Relaxed surfaces of Y2ThIr9 (R-3m)

Miller indices refer to the conventional cell with roughly a = 5.3 Å, c = 26.4 Å. A slab's termination, or an adsorbate's site, needn't be the most stable one. Unless it was free, the lattice is the bulk crystal's, which may come from another functional.

A (10-11) slab (54 Ir, 6 Th and 12 Y atoms), relaxed in r2SCAN:
72
Lattice="5.3023 0 0 0 17.7685 0 0 0 29.1898" pbc="T T F"
Th 0 0.034 8.204
Ir 2.651 15.559 8.211
Ir 0 6.811 8.343
Y 2.651 5.289 8.511
Y 0 13.94 8.511
Ir 2.651 0.243 9.205
Ir 1.372 2.498 9.711
Ir 3.931 2.498 9.711
Ir 0 9.131 9.652
Ir 0 4.74 9.841
Ir 1.287 11.389 9.781
Ir 4.015 11.389 9.781
Ir 2.651 13.673 9.946
Ir 1.328 15.956 10.445
Ir 3.974 15.956 10.445
Ir 2.651 9.231 10.459
Ir 1.327 6.957 10.556
Ir 3.975 6.957 10.556
Ir 0 0.481 10.884
Y 2.651 4.39 11.704
Y 0 13.234 11.708
Ir 0 2.901 11.904
Ir 2.651 11.634 11.944
Th 2.651 0.744 12.335
Th 0 9.666 12.46
Ir 2.651 7.616 12.707
Ir 0 16.36 12.703
Y 0 6.036 13.01
Y 2.651 14.88 12.965
Ir 0 1.042 13.783
Ir 2.651 9.941 13.913
Ir 1.32 3.329 14.164
Ir 3.982 3.329 14.164
Ir 1.318 12.212 14.196
Ir 3.984 12.212 14.196
Ir 2.651 5.629 14.595
Ir 0 14.513 14.595
Ir 1.32 7.929 15.026
Ir 3.982 7.929 15.026
Ir 1.318 16.814 14.994
Ir 3.984 16.814 14.994
Ir 2.651 1.317 15.277
Ir 0 10.216 15.407
Y 0 5.222 16.18
Y 2.651 14.146 16.225
Ir 2.651 3.642 16.483
Ir 0 12.666 16.487
Th 0 1.592 16.73
Th 2.651 10.514 16.855
Ir 2.651 17.392 17.246
Ir 0 8.357 17.286
Y 2.651 6.868 17.486
Y 0 15.792 17.481
Ir 0 10.777 18.306
Ir 1.327 4.301 18.634
Ir 3.975 4.301 18.634
Ir 2.651 2.026 18.73
Ir 1.328 13.07 18.745
Ir 3.974 13.07 18.745
Ir 2.651 15.353 19.244
Ir 0 6.518 19.348
Ir 1.287 17.638 19.409
Ir 4.015 17.638 19.409
Ir 0 2.127 19.538
Ir 1.372 8.76 19.478
Ir 3.931 8.76 19.478
Ir 2.651 11.014 19.985
Y 2.651 5.969 20.679
Y 0 15.086 20.679
Ir 0 4.447 20.847
Th 0 11.224 20.986
Ir 2.651 13.467 20.979

A (10-14) slab (27 Ir, 3 Th and 6 Y atoms), relaxed in r2SCAN:
36
Lattice="5.3023 0 0 0 10.6805 0 0 0 26.4465" pbc="T T F"
Y 0 7.73 8.043
Ir 0 1.696 8.174
Ir 0 4.16 8.444
Ir 1.359 10.282 9.01
Ir 3.943 10.282 9.01
Th 2.651 2.751 9.295
Ir 2.651 8.095 9.488
Ir 1.326 5.861 9.942
Ir 3.977 5.861 9.942
Ir 0 1.111 10.693
Ir 0 3.754 10.966
Y 0 8.447 11.126
Y 2.651 10.504 11.623
Ir 2.651 4.367 11.722
Ir 2.651 7.041 11.988
Ir 1.328 2.314 12.71
Ir 3.974 2.314 12.71
Ir 0 0.076 13.223
Th 0 5.416 13.223
Ir 1.328 8.518 13.737
Ir 3.974 8.518 13.737
Ir 2.651 3.791 14.459
Ir 2.651 6.465 14.724
Y 2.651 0.327 14.824
Y 0 2.385 15.32
Ir 0 7.077 15.481
Ir 0 9.721 15.753
Ir 1.326 4.971 16.504
Ir 3.977 4.971 16.504
Ir 2.651 2.737 16.959
Th 2.651 8.081 17.152
Ir 1.359 0.55 17.437
Ir 3.943 0.55 17.437
Ir 0 6.672 18.002
Ir 0 9.136 18.272
Y 0 3.102 18.404

A (01-12) slab (27 Ir, 3 Th and 6 Y atoms), relaxed in r2SCAN:
36
Lattice="5.3023 0 0 0 9.2714 0 0 0 27.189" pbc="T T F"
Ir 1.389 1.25 7.987
Ir 3.913 1.25 7.987
Y 2.651 4.16 8.014
Ir 0 8.245 8.08
Ir 0 5.789 8.516
Ir 0 3.142 9.154
Th 2.651 7.862 9.331
Ir 0 0.629 10.12
Y 2.651 1.994 10.561
Ir 1.342 4.968 10.6
Ir 3.96 4.968 10.6
Ir 0 7.272 10.674
Ir 2.651 6.747 12.121
Ir 1.342 9.018 12.182
Ir 3.961 9.018 12.182
Y 0 2.817 12.377
Ir 2.651 4.232 12.824
Ir 2.651 1.603 13.595
Th 0 6.239 13.595
Ir 2.651 8.246 14.365
Y 0 0.389 14.812
Ir 1.342 3.46 15.007
Ir 3.961 3.46 15.007
Ir 2.651 5.731 15.068
Ir 0 5.206 16.515
Y 2.651 1.213 16.628
Ir 1.342 7.51 16.589
Ir 3.96 7.51 16.589
Ir 0 2.577 17.069
Th 2.651 4.616 17.858
Ir 0 0.065 18.035
Ir 0 6.689 18.673
Ir 0 4.233 19.109
Ir 1.389 1.956 19.202
Ir 3.913 1.956 19.202
Y 2.651 8.318 19.175

A (01-15) slab (54 Ir, 6 Th and 12 Y atoms), relaxed in r2SCAN:
72
Lattice="10.6046 0 0 2.6512 11.6258 0 0 0 25.9899" pbc="T T F"
Ir 9.293 8.545 8.232
Ir 6.605 8.563 8.209
Th 2.635 11.307 8.18
Ir 4.005 8.603 8.312
Ir 11.895 8.583 8.336
Y 5.368 5.95 8.81
Y 10.531 5.953 8.82
Ir 5.375 10.761 8.888
Ir 10.523 10.754 8.902
Ir 2.559 1.71 9.405
Ir 8.046 1.743 9.427
Ir 2.701 4.152 9.585
Ir 7.912 4.199 9.557
Ir 2.679 7.004 9.863
Ir 7.927 7.126 9.927
Ir 7.95 9.814 10.027
Y 5.303 2.71 10.19
Y 10.606 2.741 10.323
Ir 2.652 9.537 10.353
Ir 1.327 0.067 11.002
Ir 9.276 0.07 11.002
Ir 3.95 0.178 10.992
Ir 6.65 0.178 10.992
Th 5.393 8.707 11.164
Th 10.511 8.7 11.179
Ir 1.317 5.438 11.442
Ir 3.99 5.409 11.482
Ir 6.612 5.428 11.474
Ir 9.274 5.451 11.451
Y 2.667 2.812 12.302
Y 7.938 2.831 12.288
Ir 2.647 7.414 12.637
Ir 7.954 7.417 12.65
Ir 7.945 10.187 12.688
Ir 2.659 10.2 12.845
Ir 5.302 1.279 12.995
Ir 10.605 1.279 12.995
Ir 10.597 3.983 13.145
Ir 5.311 3.996 13.302
Ir 5.302 6.766 13.34
Ir 10.609 6.769 13.353
Y 5.318 11.352 13.701
Y 10.589 11.371 13.688
Ir 3.982 8.732 14.539
Ir 11.939 8.745 14.548
Ir 6.644 8.755 14.516
Ir 9.266 8.774 14.508
Th 2.744 5.483 14.811
Th 7.863 5.476 14.826
Ir 3.954 2.38 14.998
Ir 6.654 2.379 14.998
Ir 1.329 2.488 14.988
Ir 9.278 2.49 14.988
Ir 10.603 4.646 15.637
Y 2.649 11.442 15.666
Y 7.953 11.473 15.8
Ir 5.306 4.369 15.963
Ir 5.329 7.057 16.063
Ir 10.577 7.179 16.127
Ir 5.344 9.984 16.433
Ir 10.555 10.031 16.405
Ir 2.559 0.814 16.563
Ir 8.045 0.847 16.585
Ir 2.732 3.429 17.088
Ir 7.881 3.422 17.102
Y 2.725 8.23 17.17
Y 7.888 8.233 17.18
Ir 1.361 5.6 17.654
Ir 9.25 5.58 17.678
Th 10.621 2.876 17.81
Ir 3.962 5.638 17.758
Ir 6.651 5.62 17.78

A (01-18) slab (36 Ir, 4 Th and 8 Y atoms), relaxed in r2SCAN:
48
Lattice="5.3023 0 0 0 15.051 0 0 0 25.452" pbc="T T F"
Ir 0 4.996 8.128
Ir 2.651 8.955 8.319
Y 0 13.126 8.359
Ir 1.316 0.726 8.451
Ir 3.986 0.726 8.451
Th 2.651 3.821 8.815
Ir 2.651 11.332 8.806
Y 0 9.667 9.099
Ir 1.34 6.942 9.168
Ir 3.962 6.942 9.168
Ir 0 2.757 9.278
Ir 2.651 13.91 9.59
Ir 2.651 1.41 10.564
Ir 0 5.103 10.649
Ir 1.31 12.08 10.959
Ir 3.992 12.08 10.959
Y 2.651 9.318 11.11
Th 0 0.101 11.399
Ir 0 7.637 11.413
Y 2.651 5.974 11.713
Ir 1.305 3.226 11.841
Ir 3.997 3.226 11.841
Ir 0 10.176 12.236
Ir 2.651 13.954 12.252
Ir 2.651 1.354 13.216
Ir 0 12.626 13.2
Ir 1.346 8.304 13.611
Ir 3.956 8.304 13.611
Y 0 5.556 13.739
Ir 2.651 3.892 14.039
Th 2.651 11.429 14.053
Y 0 2.212 14.342
Ir 1.341 14.501 14.493
Ir 3.961 14.501 14.493
Ir 2.651 6.427 14.803
Ir 0 10.12 14.888
Ir 0 12.67 15.862
Ir 2.651 8.773 16.174
Ir 1.311 4.588 16.284
Ir 3.991 4.588 16.284
Y 2.651 1.863 16.353
Ir 0 0.198 16.646
Th 0 7.709 16.637
Ir 1.335 10.804 17.001
Ir 3.967 10.804 17.001
Ir 0 2.575 17.133
Y 2.651 13.455 17.093
Ir 2.651 6.534 17.324

A (1 2 -3 14) slab (81 Ir, 9 Th and 18 Y atoms), relaxed in r2SCAN:
108
Lattice="11.9243 0 0 0 14.0286 0 0 0 26.6964" pbc="T T F"
Ir 6.452 13.989 8.134
Ir 9.379 10.632 8.154
Y 11.167 1.052 8.305
Ir 9.703 3.467 8.29
Ir 3.498 8.959 8.313
Ir 0.128 4.208 8.358
Y 1.061 7.188 8.35
Th 6.099 10.884 8.535
Ir 8.797 12.983 8.513
Ir 5.684 7.841 8.647
Ir 2.761 4.717 8.83
Ir 2.813 11.488 8.833
Ir 8.233 1.538 9.04
Ir 5.242 5.236 9.061
Ir 8.207 8.64 9.217
Ir 2.04 13.909 9.349
Th 4.809 2.269 9.451
Y 9.869 6.084 9.495
Ir 10.755 8.922 9.514
Y 11.8 11.85 9.452
Ir 4.558 13.293 9.555
Ir 7.6 3.972 9.73
Ir 1.556 2.549 9.83
Ir 1.602 9.508 10.044
Ir 7.111 6.527 10.375
Ir 4.122 10.103 10.528
Ir 7.138 13.471 10.508
Ir 9.736 0.052 10.703
Ir 0.914 5.01 10.681
Th 3.718 7.054 10.841
Y 10.589 3.048 10.909
Y 8.798 11.047 10.869
Ir 6.429 9.005 11.028
Ir 0.376 0.514 11.18
Ir 0.361 7.493 11.213
Ir 3.264 3.995 11.31
Ir 3.005 1.076 11.484
Ir 5.798 4.552 11.562
Ir 5.907 11.562 11.696
Ir 11.626 9.987 11.786
Y 7.555 2.045 12
Th 2.534 12.13 12.025
Ir 8.454 4.996 12.079
Y 9.362 7.974 12.129
Ir 5.308 0.034 12.229
Ir 11.069 12.529 12.399
Ir 11.096 5.493 12.602
Ir 2.014 9.02 12.668
Ir 4.706 2.516 12.903
Ir 1.727 6.043 12.953
Ir 4.639 9.517 12.996
Ir 10.462 0.998 13.108
Th 1.314 3.006 13.348
Y 6.328 6.967 13.284
Ir 7.276 10.02 13.348
Y 8.225 13.073 13.413
Ir 4.091 5.014 13.589
Ir 9.914 10.524 13.701
Ir 0.902 13.998 13.744
Ir 9.847 3.496 13.793
Ir 0.615 11.02 14.029
Ir 3.457 0.519 14.095
Ir 3.484 7.512 14.297
Ir 9.245 5.979 14.468
Ir 6.099 1.016 14.617
Y 5.191 12.067 14.567
Y 6.998 3.967 14.696
Th 0.095 7.911 14.671
Ir 2.927 10.054 14.91
Ir 8.646 8.479 15.001
Ir 8.755 1.46 15.134
Ir 11.548 4.936 15.212
Ir 11.289 2.017 15.386
Ir 2.253 5.498 15.516
Ir 2.268 12.548 15.484
Ir 8.124 11.036 15.668
Y 3.964 2.964 15.787
Y 5.755 8.994 15.827
Th 10.835 12.987 15.855
Ir 1.714 1.002 16.015
Ir 4.817 5.96 15.993
Ir 7.415 6.57 16.188
Ir 10.431 9.938 16.168
Ir 7.442 13.514 16.321
Ir 1.026 10.533 16.652
Ir 1.073 3.464 16.867
Ir 6.953 2.04 16.966
Ir 9.995 6.748 17.141
Th 9.744 3.743 17.246
Y 2.753 8.191 17.244
Ir 3.798 11.119 17.182
Y 4.684 13.957 17.201
Ir 0.589 6.132 17.348
Ir 6.346 11.4 17.479
Ir 9.311 0.776 17.635
Ir 6.32 4.474 17.657
Ir 11.792 1.296 17.867
Ir 11.74 8.553 17.864
Ir 8.869 12.2 18.049
Ir 5.756 7.058 18.183
Th 8.454 9.157 18.161
Ir 2.501 1.804 18.339
Y 1.568 12.853 18.346
Ir 4.85 2.546 18.406
Y 3.386 4.961 18.392
Ir 11.055 11.081 18.384
Ir 5.174 9.409 18.543
Ir 8.101 6.052 18.563

A (11-26) slab (45 Ir, 5 Th and 10 Y atoms), relaxed in r2SCAN with the first 23 atoms held:
60
Lattice="9.1839 0 0 3.0613 10.2324 0 0 0 26.1936" pbc="T T F"
Ir 0.768 2.196 11.238
Ir 5.36 2.2 11.231
Th 3.061 4.737 11.223
Ir 6.123 4.747 11.229
Ir 9.184 4.727 11.217
Ir 5.355 7.278 11.208
Ir 9.947 7.274 11.215
Ir 4.592 9.853 11.223
Y 7.653 0.213 11.581
Ir 7.658 6.589 12.345
Ir 3.057 1.511 12.368
Y 3.061 7.888 13.132
Ir 0.768 0.827 13.499
Ir 5.36 0.823 13.505
Ir 1.531 3.374 13.496
Ir 4.592 3.353 13.484
Th 7.653 3.363 13.49
Ir 5.355 5.9 13.482
Ir 9.947 5.904 13.475
Ir 9.184 8.48 13.49
Y 6.123 9.071 13.849
Ir 7.649 0.138 14.636
Ir 3.066 5.215 14.612
Ir 3.092 4.255 8.123
Ir 7.615 9.346 8.169
Y 9.034 0.375 8.621
Ir 5.319 3.568 9.035
Ir 10.047 3.57 9.048
Ir 4.617 6.149 8.975
Ir 10.684 6.132 8.979
Ir 9.865 8.64 9.039
Ir 5.431 8.658 9.021
Ir 6.154 0.935 9.082
Th 7.637 6.026 9.066
Y 3.132 1.577 9.299
Ir 7.684 2.922 9.891
Ir 3.049 8.023 9.964
Y 7.639 9.259 10.962
Y 7.681 6.535 15.368
Th 3.065 1.957 15.738
Ir 6.147 2.002 15.719
Ir 9.176 1.988 15.685
Ir 9.905 4.516 15.728
Ir 5.368 4.538 15.756
Ir 4.569 7.058 15.826
Ir 3.879 9.727 15.825
Ir 8.405 9.72 15.8
Y 10.747 7.717 16.079
Ir 6.156 8.865 16.94
Ir 7.642 3.792 17.014
Y 2.968 5.048 17.667
Th 7.67 0.746 17.812
Ir 5.204 3.046 17.906
Ir 10.014 3.01 17.904
Ir 9.137 5.806 17.872
Ir 8.512 8.224 17.872
Ir 1.71 0.624 18.032
Ir 4.401 0.674 18.026
Ir 3.81 8.283 17.977
Y 6.211 6.199 18.286

A (31-42) slab (81 Ir, 9 Th and 18 Y atoms), relaxed in r2SCAN:
108
Lattice="9.2714 0 0 3.2066 18.1303 0 0 0 27.5847" pbc="T T F"
Ir 1.251 2.47 8.028
Y 2.663 7.111 8.023
Ir 3.44 10.255 8.385
Ir 9.852 4.909 8.749
Ir 7.292 5.541 8.795
Ir 3.099 4.049 8.928
Ir 8.171 2.911 9.032
Ir 5.649 3.497 9.099
Y 10.406 12.025 9.141
Th 4.854 13.079 9.148
Ir 6.171 16.523 9.181
Ir 9.186 7.272 9.298
Ir 4.825 5.866 9.528
Ir 11.133 14.956 9.546
Y 3.476 1.198 9.575
Ir 5.812 10.257 9.588
Ir 10.856 9.223 9.877
Ir 8.317 9.815 9.918
Ir 6.653 7.741 9.996
Th 9.271 0.116 10.101
Ir 4.105 8.362 10.138
Y 8.899 16.757 10.246
Ir 1.154 3.098 10.481
Ir 7.489 12.131 10.511
Ir 6.489 1.76 10.736
Ir 4.193 15.433 10.668
Ir 3.523 10.829 10.869
Y 1.931 6.062 11.049
Ir 6.729 14.67 11.005
Ir 9.359 13.933 11.19
Th 7.787 4.88 11.418
Ir 2.688 13.306 11.443
Y 4.257 3.725 11.67
Ir 9.043 8.115 11.72
Ir 5.971 17.125 11.66
Ir 5.227 12.623 11.839
Ir 4.985 6.699 11.979
Ir 11.213 15.741 12.043
Ir 8.768 2.061 12.158
Ir 2.079 1.454 12.329
Y 9.738 11.022 12.266
Ir 4.647 0.721 12.381
Th 6.261 9.834 12.532
Ir 7.185 0.013 12.67
Y 2.772 8.707 12.858
Ir 3.704 17.499 12.927
Ir 1.276 3.88 13.026
Ir 7.562 13.035 12.976
Ir 6.451 2.51 13.306
Ir 7.259 7.135 13.306
Ir 3.36 11.655 13.393
Y 8.189 15.891 13.415
Ir 9.768 6.363 13.647
Ir 3.12 5.696 13.792
Th 4.723 14.761 13.792
Ir 5.743 5.029 13.937
Y 10.528 13.63 14.17
Ir 6.085 17.866 14.192
Ir 8.251 4.256 14.279
Ir 9.06 8.881 14.279
Ir 4.963 7.512 14.559
Ir 11.155 16.487 14.608
Y 3.467 2.684 14.726
Ir 5.742 12.022 14.658
Ir 8.325 11.378 14.915
Th 9.249 1.557 15.052
Ir 10.863 10.67 15.204
Y 5.773 0.369 15.319
Ir 4.16 9.938 15.255
Ir 6.742 9.33 15.427
Ir 7.505 13.78 15.541
Ir 1.254 4.693 15.605
Ir 4.219 16.899 15.746
Ir 6.467 3.276 15.865
Y 1.982 7.666 15.915
Ir 3.474 12.397 15.925
Ir 6.758 16.215 16.142
Th 7.724 6.512 16.167
Ir 9.358 15.588 16.395
Y 4.308 5.33 16.535
Ir 2.716 14.851 16.579
Ir 2.716 0.562 16.716
Ir 9.022 9.631 16.849
Ir 5.252 14.089 16.917
Ir 5.085 8.293 17.104
Ir 11.228 17.39 17.074
Y 9.818 12.765 17.339
Ir 2.134 3.029 17.447
Th 6.239 11.276 17.484
Ir 8.858 3.65 17.589
Ir 7.194 1.576 17.667
Ir 4.654 2.168 17.708
Ir 0.427 1.134 17.997
Y 2.763 10.193 18.01
Ir 7.584 14.566 18.039
Ir 1.414 5.525 18.057
Ir 6.324 4.119 18.287
Ir 3.275 12.999 18.404
Th 4.592 16.442 18.437
Y 8.311 17.497 18.444
Ir 9.861 7.894 18.485
Ir 7.339 8.48 18.552
Ir 3.14 7.342 18.657
Ir 8.218 5.85 18.79
Ir 5.658 6.482 18.836
Ir 2.799 1.136 19.2
Y 3.576 4.281 19.561
Ir 4.988 8.921 19.557

A (0001) slab (18 Ir, 2 Th and 4 Y atoms), relaxed in r2SCAN with the first 12 atoms held:
24
Lattice="5.3023 0 0 -2.6512 4.5919 0 0 0 32.4312" pbc="T T F"
Ir 0 0 12.198
Th 2.651 1.531 12.186
Ir 0 3.061 12.174
Ir 0 1.535 14.351
Ir -1.322 3.824 14.351
Ir 1.322 3.824 14.351
Y 2.651 1.531 15.87
Ir 0 3.061 16.561
Y 0 0 17.253
Ir -1.322 2.298 18.772
Ir 1.322 2.298 18.772
Ir 0 4.587 18.772
Ir 0 0 7.909
Y 2.651 1.531 8.467
Ir 0 1.536 10.027
Ir -1.321 3.824 10.027
Ir 1.321 3.824 10.027
Th 0 0 20.844
Ir 2.651 1.531 20.958
Ir 0 3.061 20.96
Ir 2.651 0 23.09
Ir -1.326 2.296 23.09
Ir 1.326 2.296 23.09
Y 0 0 24.417

A (02-21) slab (45 Ir, 5 Th and 10 Y atoms), relaxed in r2SCAN with the first 19 atoms held:
60
Lattice="5.3023 0 0 -2.6512 17.5696 0 0 0 26.674" pbc="T T F"
Ir 0 1.757 11.425
Ir -1.33 10.542 11.432
Ir 1.33 10.542 11.432
Y 2.651 3.27 11.562
Ir 2.651 8.306 12.002
Ir 2.651 12.677 12.384
Ir 2.651 17.048 12.767
Y 0 4.515 13.207
Ir 2.651 6.027 13.344
Ir -1.33 14.813 13.337
Ir 1.33 14.813 13.337
Th 0 8.185 13.528
Ir 1.33 1.557 13.719
Ir 3.973 1.557 13.719
Ir 2.651 10.342 13.712
Y 0 11.855 13.849
Ir 0 16.891 14.289
Ir 2.651 3.692 14.672
Ir 2.651 8.063 15.054
Ir 0 13.069 8.118
Y 2.651 4.803 8.614
Ir 0 17.451 8.654
Ir 0 6.418 8.756
Ir -1.299 15.182 8.832
Ir 1.299 15.182 8.832
Th 2.651 8.544 9.222
Ir 0 10.913 9.226
Y 2.651 12.41 9.218
Ir 1.373 2.059 9.259
Ir 3.929 2.059 9.259
Ir 2.651 17.383 9.339
Ir 0 4.183 9.901
Ir 0 8.485 10.309
Y 0 13.518 10.976
Ir 2.651 15.027 11.025
Ir 1.31 6.21 11.059
Ir 3.992 6.21 11.059
Th 0 17.165 11.353
Y 2.651 13.147 15.46
Ir 1.308 5.841 15.628
Ir 3.994 5.841 15.628
Ir 0 14.713 15.671
Th 2.651 16.815 15.739
Ir 2.651 1.321 16.01
Ir -1.305 10.145 16.008
Ir 1.305 10.145 16.008
Y 0 2.881 16.098
Ir 0 7.848 16.779
Ir 0 12.248 17.083
Ir 0 16.73 17.742
Y 2.651 4.011 17.83
Th 2.651 7.915 17.82
Ir -1.358 14.411 17.812
Ir 1.358 14.411 17.812
Ir 0 5.36 17.859
Ir 1.293 1.332 18.203
Ir 4.009 1.332 18.203
Ir 0 10.009 18.301
Y 2.651 11.675 18.404
Ir 2.651 16.563 18.444

A (10-11) slab (27 Ir, 3 Th and 6 Y atoms), relaxed in r2SCAN with the first 14 atoms held:
36
Lattice="5.3023 0 0 -2.6512 8.8843 0 0 0 28.8123" pbc="T T F"
Ir 0 2.923 11.956
Th 2.651 0.791 12.333
Ir 2.651 7.543 12.711
Y 0 6.046 12.968
Ir 0 1.067 13.839
Ir 1.33 3.32 14.224
Ir 3.973 3.32 14.224
Ir 2.651 5.629 14.595
Ir -1.33 7.938 14.966
Ir 1.33 7.938 14.966
Ir 2.651 1.307 15.351
Y 0 5.211 16.222
Ir 2.651 3.714 16.479
Th 0 1.582 16.857
Th 0 0.063 8.214
Ir 0 6.726 8.203
Y 2.651 5.117 8.52
Ir 2.651 0.288 9.224
Ir 1.368 2.531 9.754
Ir 3.934 2.531 9.754
Ir 0 4.823 9.965
Ir -1.323 7.11 10.442
Ir 1.323 7.11 10.442
Ir 0 0.518 10.895
Y 2.651 4.436 11.738
Ir 0 8.497 17.273
Y 2.651 6.914 17.475
Ir 2.651 2.016 18.747
Ir 1.329 4.289 18.661
Ir 3.973 4.289 18.661
Ir 0 6.514 19.323
Ir -1.375 8.744 19.434
Ir 1.375 8.744 19.434
Ir 0 2.144 19.614
Y 2.651 6.021 20.674
Ir 0 4.492 20.867
